Relaxed point defects in SbAsNAc3 (Pnma)

Each is one defect in a periodic cell, named by the atoms that it adds and removes. Nearby atoms may have rearranged, and its site needn't be the most stable one. Unless it was free, the lattice is the bulk crystal's, which may come from another functional.

One N vacancy (Ac36As12N11Sb12, charge +3), relaxed in r2SCAN+rVV10:
71
Lattice="-12.3547 0 0 0 0 -13.5361 0 -13.704 0" pbc="T T T"
Sb -8.527 -10.401 -13.454
Sb -8.527 -1.014 -13.454
Sb -3.897 -12.561 -13.424
Sb -3.943 -7.99 -13.392
Sb -3.945 -3.426 -13.392
Ac -11.099 -12.56 -12.815
Ac -10.83 -7.961 -12.472
Ac -10.828 -3.461 -12.476
Ac -6.658 -12.563 -11.663
Ac -6.993 -7.957 -11.599
Ac -6.989 -3.466 -11.601
As -12.343 -10.337 -10.981
As -0.093 -5.709 -10.977
As -12.338 -1.084 -10.98
Ac -3.242 -10.261 -10.806
Ac -3.293 -5.709 -10.808
Ac -3.241 -1.157 -10.805
N -9.276 -7.944 -10.675
N -9.275 -3.481 -10.677
N -3.103 -12.562 -9.634
N -3.09 -8.011 -9.612
N -3.088 -3.408 -9.613
Ac -9.49 -5.711 -9.455
As -6.3 -10.306 -9.393
Ac -9.476 -9.989 -9.416
Ac -9.473 -1.435 -9.422
As -6.295 -1.122 -9.396
As -6.273 -5.71 -9.332
Ac -0.828 -12.562 -8.71
Ac -0.857 -7.98 -8.701
Ac -0.855 -3.441 -8.703
Ac -4.627 -12.564 -7.861
Ac -4.647 -8.006 -7.86
Ac -4.645 -3.414 -7.86
Sb -10.056 -12.564 -7.05
Sb -10.105 -7.991 -6.858
Sb -10.102 -3.428 -6.855
Sb -2.274 -5.709 -6.651
Sb -2.246 -10.284 -6.629
Sb -2.245 -1.134 -6.631
Ac -7.716 -10.291 -5.68
Ac -7.721 -5.709 -5.681
Ac -7.718 -1.125 -5.68
Ac -11.496 -10.303 -4.769
Ac -11.535 -5.709 -4.769
Ac -11.495 -1.114 -4.77
As -6.077 -12.56 -4.207
As -6.1 -7.994 -4.217
As -6.097 -3.421 -4.222
Ac -2.898 -12.56 -4.052
Ac -2.887 -7.973 -4.092
Ac -2.886 -3.443 -4.093
N -9.24 -10.307 -3.89
N -9.269 -5.71 -3.901
N -9.239 -1.108 -3.888
N -3.126 -10.274 -2.86
N -3.082 -5.708 -2.873
N -3.125 -1.143 -2.859
Ac -8.976 -12.562 -2.684
Ac -9.048 -7.981 -2.709
Ac -9.048 -3.441 -2.71
As -12.262 -8.003 -2.555
As -12.256 -3.412 -2.55
As -12.229 -12.559 -2.398
Ac -5.36 -10.252 -2.002
Ac -5.336 -5.709 -1.987
Ac -5.361 -1.168 -2.004
Ac -1.616 -10.21 -1.091
Ac -1.564 -5.707 -1.091
Ac -1.615 -1.203 -1.091
Sb -8.43 -5.712 -0.158

One N vacancy (Ac36As12N11Sb12, charge +1), relaxed in r2SCAN+rVV10:
71
Lattice="-12.3547 0 0 0 0 -13.5361 0 -13.704 0" pbc="T T T"
Sb -8.512 -10.346 -13.522
Sb -3.957 -12.563 -13.401
Sb -3.933 -7.995 -13.398
Sb -3.924 -3.422 -13.398
Ac -11.036 -12.556 -12.638
Ac -10.828 -7.955 -12.473
Ac -10.824 -3.452 -12.478
Ac -6.821 -12.556 -11.626
Ac -6.997 -7.962 -11.604
Ac -6.997 -3.445 -11.612
As -0.043 -10.289 -10.977
As -0.097 -5.705 -10.965
As -0.036 -1.13 -10.971
Ac -3.272 -10.262 -10.811
Ac -3.305 -5.704 -10.815
Ac -3.268 -1.144 -10.812
N -9.266 -7.943 -10.696
N -9.265 -3.466 -10.699
N -3.08 -12.558 -9.626
N -3.092 -8.004 -9.611
N -3.089 -3.414 -9.613
Ac -9.484 -10.059 -9.456
Ac -9.485 -5.707 -9.466
Ac -9.48 -1.36 -9.455
As -6.294 -10.297 -9.36
As -6.284 -1.129 -9.373
As -6.271 -5.703 -9.332
Ac -0.804 -12.558 -8.713
Ac -0.852 -7.982 -8.705
Ac -0.852 -3.433 -8.707
Ac -4.615 -12.56 -7.864
Ac -4.652 -7.997 -7.865
Ac -4.649 -3.407 -7.864
Sb -10.062 -12.564 -6.993
Sb -10.106 -8.002 -6.888
Sb -10.1 -3.422 -6.875
Sb -2.248 -10.274 -6.625
Sb -2.279 -5.71 -6.639
Sb -2.25 -1.139 -6.63
Ac -7.717 -10.295 -5.691
Ac -7.724 -5.713 -5.684
Ac -7.716 -1.13 -5.687
Ac -11.487 -10.312 -4.785
Ac -11.513 -5.724 -4.776
Ac -11.487 -1.113 -4.796
As -6.077 -12.563 -4.213
As -6.094 -7.994 -4.216
As -6.092 -3.429 -4.214
Ac -2.879 -12.562 -4.055
Ac -2.88 -7.989 -4.07
Ac -2.878 -3.434 -4.072
N -9.233 -10.294 -3.898
N -9.259 -5.715 -3.91
N -9.236 -1.124 -3.901
N -3.078 -5.713 -2.865
N -3.11 -10.29 -2.844
N -3.104 -1.13 -2.846
Ac -9.012 -12.569 -2.694
Ac -9.05 -8.003 -2.705
Ac -9.057 -3.427 -2.71
As -12.224 -12.56 -2.456
As -12.266 -8.001 -2.541
As -12.268 -3.422 -2.543
Ac -5.349 -10.267 -1.987
Ac -5.327 -5.71 -1.976
Ac -5.344 -1.157 -1.983
Ac -1.581 -10.26 -1.079
Ac -1.559 -5.719 -1.085
Ac -1.569 -1.165 -1.088
Sb -8.429 -5.714 -0.161
Sb -8.5 -1.067 -0.002

One N vacancy (Ac36As12N11Sb12, charge +2, atomic moments summing to 0.3 μB), relaxed in r2SCAN+rVV10:
71
Lattice="-12.3547 0 0 0 0 -13.5361 0 -13.704 0" pbc="T T T"
Sb -8.506 -10.355 -13.519
Sb -8.498 -1.061 -13.527
Sb -3.936 -12.562 -13.403
Sb -3.938 -7.992 -13.396
Sb -3.937 -3.425 -13.394
Ac -11.018 -12.56 -12.692
Ac -10.826 -7.959 -12.475
Ac -10.822 -3.455 -12.478
Ac -6.775 -12.564 -11.648
Ac -6.997 -7.96 -11.595
Ac -6.997 -3.454 -11.599
As -0.024 -10.312 -10.988
As -0.094 -5.707 -10.975
As -0.017 -1.107 -10.984
Ac -3.263 -10.264 -10.807
Ac -3.301 -5.708 -10.816
Ac -3.26 -1.15 -10.806
N -9.275 -7.951 -10.683
N -9.275 -3.463 -10.684
N -3.094 -12.56 -9.628
N -3.095 -8.005 -9.612
N -3.093 -3.413 -9.615
Ac -9.483 -5.708 -9.466
As -6.297 -10.304 -9.373
Ac -9.479 -10.048 -9.447
Ac -9.477 -1.369 -9.447
As -6.29 -1.124 -9.38
As -6.269 -5.708 -9.329
Ac -0.823 -12.561 -8.711
Ac -0.856 -7.986 -8.709
Ac -0.856 -3.432 -8.711
Ac -4.62 -12.563 -7.859
Ac -4.648 -8.005 -7.859
Ac -4.645 -3.411 -7.859
Sb -10.074 -12.565 -6.993
Sb -10.108 -7.998 -6.877
Sb -10.101 -3.424 -6.87
Sb -2.245 -10.28 -6.627
Sb -2.274 -5.709 -6.649
Sb -2.243 -1.137 -6.629
Ac -7.719 -10.291 -5.683
Ac -7.724 -5.713 -5.685
Ac -7.718 -1.126 -5.682
Ac -11.495 -10.304 -4.774
Ac -11.527 -5.716 -4.773
Ac -11.498 -1.113 -4.777
As -6.072 -12.561 -4.211
As -6.094 -7.993 -4.218
As -6.093 -3.427 -4.223
Ac -2.884 -12.562 -4.053
Ac -2.88 -7.982 -4.079
Ac -2.88 -3.437 -4.08
N -9.241 -10.296 -3.896
N -9.266 -5.711 -3.909
N -9.242 -1.121 -3.898
N -3.112 -10.283 -2.856
N -3.08 -5.709 -2.87
N -3.11 -1.136 -2.855
Ac -8.999 -12.565 -2.694
Ac -9.047 -7.988 -2.712
Ac -9.049 -3.433 -2.709
As -12.263 -8.002 -2.543
As -12.259 -3.417 -2.543
As -12.221 -12.559 -2.405
Ac -5.351 -10.26 -1.993
Ac -5.332 -5.711 -1.983
Ac -5.352 -1.163 -1.994
Ac -1.598 -10.237 -1.083
Ac -1.562 -5.71 -1.088
Ac -1.594 -1.181 -1.085
Sb -8.426 -5.713 -0.155

One As vacancy (Ac36As11N12Sb12, charge +3), relaxed in r2SCAN+rVV10:
71
Lattice="-12.3547 0 0 0 0 -13.5361 0 -13.704 0" pbc="T T T"
Sb -3.932 -12.562 -13.441
Sb -3.911 -7.958 -13.385
Sb -3.912 -3.457 -13.389
Ac -10.809 -12.562 -12.468
Ac -10.806 -7.977 -12.47
Ac -10.808 -3.443 -12.471
Ac -7.029 -12.561 -11.575
Ac -7.027 -7.977 -11.549
Ac -7.032 -3.436 -11.549
As -0.116 -10.276 -11.027
As -0.099 -5.709 -10.986
As -0.116 -1.144 -11.029
Ac -3.317 -10.25 -10.826
Ac -3.307 -5.706 -10.783
Ac -3.315 -1.165 -10.825
N -9.288 -12.561 -10.701
N -9.278 -7.994 -10.689
N -9.282 -3.428 -10.687
N -3.095 -12.565 -9.652
N -3.093 -8.002 -9.616
N -3.089 -3.419 -9.614
Ac -9.501 -10.279 -9.526
Ac -9.49 -5.71 -9.495
Ac -9.501 -1.139 -9.527
As -6.284 -10.276 -9.306
As -6.275 -5.708 -9.288
As -6.282 -1.146 -9.306
Ac -0.817 -12.562 -8.775
Ac -0.84 -3.414 -8.751
Ac -0.845 -8.003 -8.749
Ac -4.589 -12.56 -7.92
Ac -4.625 -8 -7.834
Ac -4.625 -3.417 -7.83
Sb -10.094 -12.564 -6.901
Sb -10.081 -7.991 -6.886
Sb -10.073 -3.428 -6.884
Sb -2.274 -10.318 -6.61
Sb -2.221 -5.707 -6.637
Sb -2.27 -1.106 -6.606
Ac -7.837 -10.175 -5.809
Ac -7.838 -1.237 -5.808
Ac -7.691 -5.709 -5.683
Ac -11.542 -10.263 -4.816
Ac -11.496 -5.709 -4.77
Ac -11.544 -1.156 -4.816
As -6.076 -8.074 -4.231
As -6.077 -3.342 -4.237
Ac -2.863 -7.992 -4.064
Ac -2.864 -3.425 -4.061
N -9.239 -10.337 -3.969
N -9.24 -1.08 -3.969
Ac -2.79 -12.562 -3.935
N -9.222 -5.71 -3.912
N -3.088 -5.713 -2.863
N -3.097 -10.298 -2.801
N -3.103 -1.127 -2.799
Ac -9.167 -12.566 -2.702
Ac -9.036 -8.003 -2.719
Ac -9.035 -3.42 -2.719
As -12.283 -12.56 -2.565
As -12.252 -8.003 -2.559
As -12.252 -3.416 -2.552
Ac -5.346 -5.711 -2.006
Ac -5.29 -10.141 -1.816
Ac -5.293 -1.277 -1.811
Ac -1.539 -5.714 -1.095
Ac -1.514 -10.243 -1.034
Ac -1.514 -1.177 -1.035
Sb -8.431 -10.283 -0.16
Sb -8.431 -1.134 -0.157
Sb -8.417 -5.708 -0.148

One As vacancy (Ac36As11N12Sb12, charge +1), relaxed in r2SCAN+rVV10:
71
Lattice="-12.3547 0 0 0 0 -13.5361 0 -13.704 0" pbc="T T T"
Sb -3.93 -12.56 -13.414
Sb -3.926 -7.988 -13.399
Sb -3.913 -3.431 -13.408
Ac -10.808 -12.563 -12.453
Ac -10.806 -7.986 -12.455
Ac -10.805 -3.434 -12.457
Ac -7.026 -12.561 -11.573
Ac -7.022 -7.985 -11.563
Ac -7.024 -3.432 -11.565
As -0.097 -10.276 -11
As -0.093 -5.709 -10.978
As -0.096 -1.147 -11.003
Ac -3.302 -10.264 -10.831
Ac -3.302 -5.705 -10.812
Ac -3.301 -1.153 -10.832
N -9.276 -12.56 -10.687
N -9.271 -7.988 -10.684
N -9.27 -3.432 -10.686
N -3.08 -12.562 -9.644
N -3.088 -7.998 -9.618
N -3.088 -3.423 -9.618
Ac -9.483 -10.277 -9.493
Ac -9.482 -5.711 -9.479
Ac -9.481 -1.144 -9.496
As -6.27 -10.278 -9.324
As -6.267 -5.706 -9.31
As -6.269 -1.143 -9.329
Ac -0.83 -12.564 -8.748
Ac -0.84 -7.996 -8.736
Ac -0.842 -3.419 -8.735
Ac -4.611 -12.565 -7.902
Ac -4.625 -8 -7.851
Ac -4.625 -3.418 -7.847
Sb -10.089 -12.564 -6.906
Sb -10.076 -8.007 -6.889
Sb -10.066 -3.41 -6.886
Sb -2.263 -10.295 -6.621
Sb -2.247 -5.707 -6.637
Sb -2.257 -1.122 -6.616
Ac -7.74 -10.28 -5.699
Ac -7.714 -5.711 -5.69
Ac -7.737 -1.135 -5.696
Ac -11.513 -10.28 -4.814
Ac -11.503 -5.71 -4.807
Ac -11.514 -1.139 -4.813
As -6.087 -8.027 -4.217
As -6.09 -3.393 -4.217
Ac -2.879 -7.992 -4.059
Ac -2.879 -3.423 -4.056
Ac -2.9 -12.56 -4.021
N -9.236 -10.313 -3.926
N -9.25 -5.709 -3.922
N -9.236 -1.105 -3.926
N -3.09 -5.713 -2.858
N -3.123 -10.296 -2.841
N -3.121 -1.127 -2.838
Ac -9.097 -12.564 -2.688
Ac -9.053 -7.994 -2.724
Ac -9.052 -3.428 -2.723
As -12.289 -12.56 -2.579
As -12.267 -8.002 -2.566
As -12.267 -3.419 -2.562
Ac -5.337 -5.71 -1.973
Ac -5.337 -10.229 -1.899
Ac -5.337 -1.19 -1.9
Ac -1.552 -10.27 -1.083
Ac -1.549 -5.712 -1.092
Ac -1.549 -1.146 -1.084
Sb -8.441 -10.272 -0.139
Sb -8.431 -5.711 -0.149
Sb -8.438 -1.144 -0.135

One As vacancy (Ac36As11N12Sb12, charge +2, atomic moments summing to 0.2 μB), relaxed in r2SCAN+rVV10:
71
Lattice="-12.3547 0 0 0 0 -13.5361 0 -13.704 0" pbc="T T T"
Sb -3.932 -12.56 -13.429
Sb -3.913 -7.973 -13.391
Sb -3.909 -3.448 -13.393
Ac -10.808 -12.562 -12.456
Ac -10.804 -7.983 -12.46
Ac -10.806 -3.439 -12.462
Ac -7.027 -12.56 -11.575
Ac -7.026 -7.984 -11.555
Ac -7.026 -3.432 -11.558
As -0.104 -10.277 -11.007
As -0.096 -5.711 -10.98
As -0.104 -1.145 -11.011
Ac -3.305 -10.258 -10.829
Ac -3.301 -5.703 -10.798
Ac -3.307 -1.16 -10.833
N -9.28 -12.561 -10.693
N -9.274 -7.992 -10.686
N -9.273 -3.428 -10.688
N -3.087 -12.564 -9.65
N -3.09 -8.001 -9.619
N -3.087 -3.418 -9.616
Ac -9.49 -10.28 -9.51
Ac -9.485 -5.709 -9.489
Ac -9.489 -1.143 -9.512
As -6.275 -10.28 -9.314
As -6.27 -5.707 -9.303
As -6.274 -1.139 -9.32
Ac -0.827 -12.561 -8.759
Ac -0.845 -8.001 -8.743
Ac -0.841 -3.417 -8.742
Ac -4.593 -12.562 -7.915
Ac -4.624 -7.999 -7.845
Ac -4.626 -3.418 -7.843
Sb -10.086 -12.564 -6.905
Sb -10.077 -7.998 -6.89
Sb -10.07 -3.418 -6.889
Sb -2.273 -10.305 -6.614
Sb -2.234 -5.706 -6.638
Sb -2.267 -1.113 -6.61
Ac -7.791 -10.226 -5.753
Ac -7.79 -1.189 -5.752
Ac -7.702 -5.709 -5.687
Ac -11.531 -10.268 -4.821
Ac -11.5 -5.709 -4.795
Ac -11.529 -1.151 -4.822
As -6.082 -8.05 -4.221
As -6.084 -3.368 -4.22
Ac -2.872 -7.993 -4.062
Ac -2.874 -3.426 -4.057
Ac -2.846 -12.56 -3.975
N -9.242 -10.326 -3.949
N -9.239 -5.71 -3.919
N -9.239 -1.091 -3.948
N -3.089 -5.712 -2.858
N -3.113 -10.298 -2.817
N -3.113 -1.123 -2.815
Ac -9.135 -12.563 -2.7
Ac -9.047 -7.997 -2.721
Ac -9.047 -3.425 -2.721
As -12.289 -12.562 -2.58
As -12.263 -7.998 -2.565
As -12.263 -3.421 -2.562
Ac -5.341 -5.71 -1.984
Ac -5.314 -10.185 -1.847
Ac -5.311 -1.236 -1.846
Ac -1.532 -10.256 -1.057
Ac -1.544 -5.711 -1.091
Ac -1.531 -1.164 -1.056
Sb -8.437 -10.281 -0.151
Sb -8.423 -5.711 -0.149
Sb -8.437 -1.137 -0.149

One Sb vacancy (Ac36As12N12Sb11, charge +3), relaxed in r2SCAN+rVV10:
71
Lattice="-12.3547 0 0 0 0 -13.5361 0 -13.704 0" pbc="T T T"
Sb -3.952 -12.56 -13.378
Sb -3.921 -7.99 -13.412
Sb -3.924 -3.42 -13.412
Ac -10.822 -7.972 -12.525
Ac -10.821 -3.442 -12.525
Ac -10.803 -12.562 -12.425
Ac -6.997 -7.975 -11.585
Ac -6.997 -3.441 -11.586
Ac -7.068 -12.56 -11.48
As -0.116 -10.25 -11.03
As -0.093 -5.706 -11.02
As -0.115 -1.168 -11.032
Ac -3.339 -10.243 -10.824
Ac -3.317 -5.707 -10.825
Ac -3.336 -1.168 -10.821
N -9.277 -7.979 -10.713
N -9.28 -3.434 -10.712
N -9.34 -12.562 -10.565
N -3.066 -12.558 -9.626
Ac -9.503 -10.137 -9.576
N -3.113 -7.991 -9.626
N -3.113 -3.425 -9.625
Ac -9.506 -1.281 -9.573
Ac -9.5 -5.709 -9.515
As -6.289 -5.706 -9.295
As -6.313 -10.288 -9.241
As -6.311 -1.131 -9.236
Ac -0.897 -12.56 -8.85
Ac -0.85 -7.986 -8.76
Ac -0.853 -3.426 -8.76
Ac -4.599 -12.56 -7.812
Ac -4.611 -7.981 -7.838
Ac -4.611 -3.434 -7.835
Sb -10.117 -8.072 -6.894
Sb -10.112 -3.338 -6.888
Sb -2.163 -10.298 -6.645
Sb -2.233 -5.708 -6.628
Sb -2.158 -1.112 -6.643
Ac -7.631 -10.194 -5.693
Ac -7.724 -5.708 -5.73
Ac -7.633 -1.215 -5.692
Ac -11.521 -5.709 -4.8
Ac -11.596 -10.183 -4.644
Ac -11.597 -1.232 -4.644
As -6.072 -12.555 -4.305
As -6.095 -7.988 -4.219
As -6.094 -3.425 -4.223
Ac -2.851 -12.557 -4.059
N -9.287 -10.41 -4.046
Ac -2.868 -7.99 -4.036
Ac -2.869 -3.42 -4.04
N -9.289 -0.999 -4.048
N -9.248 -5.708 -3.936
N -3.074 -5.704 -2.85
N -3.063 -10.276 -2.843
N -3.064 -1.139 -2.844
Ac -9.007 -12.561 -2.693
Ac -9.011 -7.961 -2.723
Ac -9.011 -3.457 -2.725
As -12.237 -12.557 -2.557
As -12.22 -7.98 -2.513
As -12.218 -3.436 -2.516
Ac -5.317 -5.706 -1.952
Ac -5.314 -1.124 -1.952
Ac -5.312 -10.288 -1.949
Ac -1.564 -5.705 -1.054
Ac -1.561 -10.292 -1.039
Ac -1.56 -1.122 -1.042
Sb -8.423 -5.709 -0.161
Sb -8.432 -10.275 -0.108
Sb -8.428 -1.146 -0.115

One Sb vacancy (Ac36As12N12Sb11, charge +1), relaxed in r2SCAN+rVV10:
71
Lattice="-12.3547 0 0 0 0 -13.5361 0 -13.704 0" pbc="T T T"
Sb -3.935 -12.558 -13.384
Sb -3.917 -7.985 -13.404
Sb -3.912 -3.431 -13.404
Ac -10.804 -7.99 -12.467
Ac -10.807 -3.43 -12.471
Ac -10.803 -12.56 -12.435
Ac -7.012 -7.991 -11.573
Ac -7.014 -3.424 -11.573
Ac -7.047 -12.56 -11.531
As -0.091 -10.267 -10.992
As -0.081 -5.708 -10.988
As -0.095 -1.151 -10.999
Ac -3.307 -10.262 -10.821
Ac -3.299 -5.705 -10.821
Ac -3.31 -1.147 -10.821
N -9.27 -8.005 -10.677
N -9.274 -3.415 -10.68
N -9.307 -12.558 -10.619
N -3.057 -12.562 -9.613
N -3.098 -7.991 -9.621
N -3.1 -3.423 -9.62
Ac -9.485 -10.225 -9.495
Ac -9.485 -5.709 -9.478
Ac -9.486 -1.193 -9.506
As -6.275 -10.282 -9.3
As -6.277 -5.707 -9.321
As -6.278 -1.134 -9.299
Ac -0.85 -12.559 -8.771
Ac -0.846 -7.99 -8.739
Ac -0.847 -3.423 -8.739
Ac -4.606 -12.561 -7.836
Ac -4.623 -7.988 -7.846
Ac -4.623 -3.428 -7.845
Sb -10.1 -8.033 -6.893
Sb -10.104 -3.379 -6.893
Sb -2.239 -10.283 -6.642
Sb -2.247 -5.704 -6.633
Sb -2.237 -1.131 -6.638
Ac -7.696 -10.272 -5.687
Ac -7.716 -5.705 -5.701
Ac -7.699 -1.138 -5.695
Ac -11.53 -10.278 -4.782
Ac -11.518 -5.708 -4.81
Ac -11.531 -1.14 -4.778
As -6.083 -12.556 -4.222
As -6.099 -8.002 -4.221
As -6.1 -3.407 -4.228
Ac -2.874 -12.558 -4.054
Ac -2.876 -7.997 -4.06
Ac -2.876 -3.415 -4.053
N -9.272 -10.344 -3.967
N -9.274 -1.066 -3.972
N -9.258 -5.704 -3.933
N -3.084 -5.712 -2.858
N -3.083 -10.276 -2.848
N -3.082 -1.139 -2.848
Ac -9.03 -12.561 -2.686
Ac -9.052 -7.988 -2.737
Ac -9.042 -3.426 -2.738
As -12.257 -12.558 -2.565
As -12.255 -8.004 -2.573
As -12.251 -3.409 -2.567
Ac -5.328 -10.284 -1.951
Ac -5.328 -5.705 -1.964
Ac -5.328 -1.136 -1.956
Ac -1.551 -10.279 -1.077
Ac -1.547 -5.707 -1.095
Ac -1.55 -1.13 -1.074
Sb -8.439 -5.707 -0.153
Sb -8.436 -10.27 -0.126
Sb -8.432 -1.145 -0.126

One Sb vacancy (Ac36As12N12Sb11, charge +2, atomic moments summing to 0.2 μB), relaxed in r2SCAN+rVV10:
71
Lattice="-12.3547 0 0 0 0 -13.5361 0 -13.704 0" pbc="T T T"
Sb -3.94 -12.56 -13.383
Sb -3.919 -7.986 -13.41
Sb -3.919 -3.428 -13.409
Ac -10.813 -7.987 -12.492
Ac -10.814 -3.431 -12.495
Ac -10.802 -12.56 -12.429
Ac -7.004 -7.986 -11.577
Ac -7.005 -3.43 -11.578
Ac -7.054 -12.559 -11.511
As -0.106 -10.26 -11.006
As -0.09 -5.708 -11.014
As -0.106 -1.158 -11.014
Ac -3.325 -10.254 -10.825
Ac -3.309 -5.707 -10.82
Ac -3.323 -1.156 -10.823
N -9.273 -7.996 -10.692
N -9.277 -3.422 -10.693
N -9.318 -12.561 -10.599
N -3.06 -12.559 -9.617
N -3.107 -7.993 -9.624
N -3.109 -3.423 -9.624
Ac -9.497 -10.184 -9.534
Ac -9.499 -5.709 -9.497
Ac -9.497 -1.234 -9.538
As -6.294 -10.284 -9.269
As -6.287 -5.707 -9.308
As -6.293 -1.133 -9.271
Ac -0.871 -12.56 -8.803
Ac -0.851 -7.983 -8.75
Ac -0.852 -3.43 -8.752
Ac -4.603 -12.56 -7.826
Ac -4.617 -7.984 -7.84
Ac -4.618 -3.432 -7.839
Sb -10.11 -8.048 -6.894
Sb -10.109 -3.361 -6.89
Sb -2.206 -10.288 -6.642
Sb -2.239 -5.706 -6.629
Sb -2.202 -1.125 -6.643
Ac -7.672 -10.236 -5.686
Ac -7.72 -5.707 -5.714
Ac -7.674 -1.171 -5.689
Ac -11.521 -5.707 -4.804
Ac -11.556 -10.235 -4.718
Ac -11.56 -1.181 -4.716
As -6.078 -12.555 -4.267
As -6.097 -7.997 -4.222
As -6.095 -3.412 -4.23
Ac -2.865 -12.558 -4.054
Ac -2.869 -3.418 -4.052
N -9.276 -10.376 -3.993
Ac -2.87 -7.993 -4.049
N -9.279 -1.035 -3.996
N -9.254 -5.707 -3.932
N -3.079 -5.706 -2.854
N -3.074 -10.275 -2.848
N -3.074 -1.142 -2.847
Ac -9.012 -12.56 -2.68
Ac -9.029 -7.973 -2.732
Ac -9.027 -3.442 -2.734
As -12.244 -12.557 -2.564
As -12.235 -7.996 -2.546
As -12.233 -3.419 -2.544
Ac -5.321 -10.288 -1.953
Ac -5.322 -5.707 -1.962
Ac -5.323 -1.127 -1.956
Ac -1.557 -10.287 -1.061
Ac -1.551 -5.707 -1.078
Ac -1.555 -1.125 -1.061
Sb -8.432 -5.709 -0.154
Sb -8.429 -10.271 -0.117
Sb -8.427 -1.148 -0.122

One Ac vacancy (Ac35As12N12Sb12, charge -3), relaxed in r2SCAN+rVV10:
71
Lattice="-12.3547 0 0 0 0 -13.5361 0 -13.704 0" pbc="T T T"
Sb -3.873 -12.562 -13.417
Sb -3.897 -7.985 -13.409
Sb -3.895 -3.436 -13.41
Ac -10.816 -8.065 -12.456
Ac -10.816 -3.353 -12.458
Ac -7.104 -12.561 -11.62
Ac -7.036 -7.992 -11.551
Ac -7.04 -3.419 -11.551
As -0.199 -10.196 -10.962
As -0.104 -5.708 -11.018
As -0.2 -1.226 -10.961
Ac -3.347 -10.243 -10.831
Ac -3.322 -5.708 -10.811
Ac -3.345 -1.17 -10.828
N -9.279 -7.973 -10.716
N -9.282 -3.447 -10.716
N -9.003 -12.563 -10.389
N -3.116 -12.561 -9.664
Ac -9.547 -10.409 -9.567
N -3.11 -7.957 -9.601
N -3.111 -3.462 -9.603
Ac -9.551 -1.008 -9.567
Ac -9.514 -5.71 -9.517
As -6.263 -10.248 -9.289
As -6.288 -5.709 -9.278
As -6.266 -1.174 -9.283
Ac -0.822 -12.563 -8.92
Ac -0.836 -8.01 -8.755
Ac -0.839 -3.41 -8.754
Ac -4.621 -12.564 -7.886
Ac -4.632 -7.996 -7.829
Ac -4.629 -3.422 -7.827
Sb -10.151 -12.56 -6.916
Sb -10.094 -7.991 -6.912
Sb -10.087 -3.43 -6.909
Sb -2.265 -10.292 -6.644
Sb -2.237 -5.71 -6.598
Sb -2.261 -1.127 -6.64
Ac -7.76 -10.311 -5.668
Ac -7.731 -5.71 -5.688
Ac -7.758 -1.105 -5.669
Ac -11.527 -10.277 -4.837
Ac -11.492 -5.71 -4.805
Ac -11.526 -1.141 -4.837
As -6.126 -12.559 -4.16
As -6.079 -8.007 -4.22
As -6.079 -3.411 -4.224
Ac -2.887 -12.561 -4.06
Ac -2.858 -8.018 -4.02
Ac -2.858 -3.398 -4.021
N -9.293 -10.302 -3.902
N -9.248 -5.713 -3.915
N -9.294 -1.116 -3.903
N -3.042 -10.277 -2.819
N -3.079 -5.709 -2.834
N -3.044 -1.143 -2.818
As -12.332 -12.56 -2.733
Ac -9.042 -8.01 -2.706
Ac -9.041 -3.41 -2.71
Ac -9.141 -12.564 -2.578
As -12.254 -7.997 -2.544
As -12.255 -3.419 -2.541
Ac -5.328 -5.711 -1.96
Ac -5.308 -10.283 -1.931
Ac -5.311 -1.136 -1.933
Ac -1.476 -10.334 -1.053
Ac -1.538 -5.71 -1.067
Ac -1.477 -1.084 -1.051
Sb -8.33 -10.209 -0.165
Sb -8.327 -1.212 -0.166
Sb -8.439 -5.709 -0.146

One Ac vacancy (Ac35As12N12Sb12, charge -2, atomic moments summing to 0.5 μB), relaxed in r2SCAN+rVV10:
71
Lattice="-12.3547 0 0 0 0 -13.5361 0 -13.704 0" pbc="T T T"
Sb -3.875 -12.561 -13.412
Sb -3.905 -7.98 -13.411
Sb -3.905 -3.432 -13.41
Ac -10.831 -8.062 -12.457
Ac -10.831 -3.356 -12.454
Ac -7.054 -12.569 -11.586
Ac -7.029 -7.994 -11.508
Ac -7.029 -3.425 -11.505
As -0.191 -10.203 -10.972
As -0.102 -5.71 -11.021
As -0.193 -1.217 -10.968
Ac -3.349 -10.247 -10.833
Ac -3.313 -5.707 -10.806
Ac -3.346 -1.168 -10.831
N -9.283 -7.959 -10.722
N -9.282 -3.461 -10.721
N -8.998 -12.563 -10.417
N -3.118 -12.561 -9.661
Ac -9.554 -10.412 -9.59
N -3.118 -7.962 -9.605
N -3.116 -3.455 -9.604
Ac -9.558 -1.001 -9.584
Ac -9.522 -5.709 -9.51
As -6.27 -10.247 -9.279
As -6.292 -5.709 -9.264
As -6.274 -1.175 -9.268
Ac -0.827 -12.559 -8.916
Ac -0.844 -8.005 -8.757
Ac -0.843 -3.414 -8.754
Ac -4.615 -12.559 -7.876
Ac -4.619 -7.993 -7.814
Ac -4.618 -3.424 -7.813
Sb -10.153 -12.562 -6.926
Sb -10.088 -8 -6.908
Sb -10.083 -3.427 -6.905
Sb -2.265 -10.29 -6.647
Sb -2.231 -5.709 -6.596
Sb -2.26 -1.128 -6.644
Ac -7.758 -10.315 -5.676
Ac -7.727 -5.707 -5.7
Ac -7.756 -1.096 -5.676
Ac -11.537 -10.277 -4.843
Ac -11.513 -5.715 -4.807
Ac -11.537 -1.143 -4.843
As -6.117 -12.558 -4.175
As -6.079 -8.011 -4.224
As -6.08 -3.407 -4.228
Ac -2.883 -12.558 -4.055
Ac -2.845 -8.015 -4.018
Ac -2.847 -3.404 -4.017
N -9.296 -10.305 -3.9
N -9.259 -5.715 -3.922
N -9.297 -1.115 -3.903
N -3.039 -10.274 -2.816
N -3.079 -5.708 -2.833
N -3.038 -1.143 -2.822
As -12.326 -12.56 -2.744
Ac -9.05 -8.002 -2.736
Ac -9.049 -3.408 -2.741
Ac -9.14 -12.556 -2.601
As -12.253 -8.001 -2.537
As -12.249 -3.417 -2.543
Ac -5.329 -5.703 -1.97
Ac -5.298 -10.289 -1.939
Ac -5.298 -1.126 -1.948
Ac -1.535 -5.706 -1.065
Ac -1.462 -10.348 -1.044
Ac -1.467 -1.073 -1.048
Sb -8.419 -5.719 -0.15
Sb -8.372 -10.222 -0.13
Sb -8.365 -1.222 -0.139
